Relaxed crystal structures

Ba2MnUO6 (Fm-3m), relaxed in r2SCAN+U:
{"group": "Fm-3m", "cell": {"a": 8.484}, "sites": [["Ba", "8c", 0.25, 0.25, 0.25], ["Mn", "4a", 0, 0, 0], ["U", "4b", 0.5, 0.5, 0.5], ["O", "24e", 0.2542, 0, 0]]}

Sr2MnUO6 (Fm-3m), relaxed in r2SCAN+U:
{"group": "Fm-3m", "cell": {"a": 8.335}, "sites": [["Sr", "8c", 0.25, 0.25, 0.25], ["Mn", "4a", 0, 0, 0], ["U", "4b", 0.5, 0.5, 0.5], ["O", "24e", 0.2514, 0, 0]]}

K2UCmO6 (I4/mmm), relaxed in r2SCAN+U:
{"group": "I4/mmm", "cell": {"a": 6.132, "c": 8.564}, "sites": [["K", "4d", 0, 0.5, 0.25], ["U", "2a", 0, 0, 0], ["Cm", "2b", 0, 0, 0.5], ["O", "4e", 0, 0, 0.2596], ["O", "8h", 0.2327, 0.2327, 0]]}

K2GdUO6 (Fm-3m), relaxed in r2SCAN+U:
{"group": "Fm-3m", "cell": {"a": 8.632}, "sites": [["K", "8c", 0.25, 0.25, 0.25], ["Gd", "4a", 0, 0, 0], ["U", "4b", 0.5, 0.5, 0.5], ["O", "24e", 0.2617, 0, 0]]}

SrMn2UO6 (Fm-3m), relaxed in r2SCAN+U:
{"group": "Fm-3m", "cell": {"a": 8.689}, "sites": [["Mn", "8c", 0.25, 0.25, 0.25], ["Sr", "4a", 0, 0, 0], ["U", "4b", 0.5, 0.5, 0.5], ["O", "24e", 0.2642, 0, 0]]}
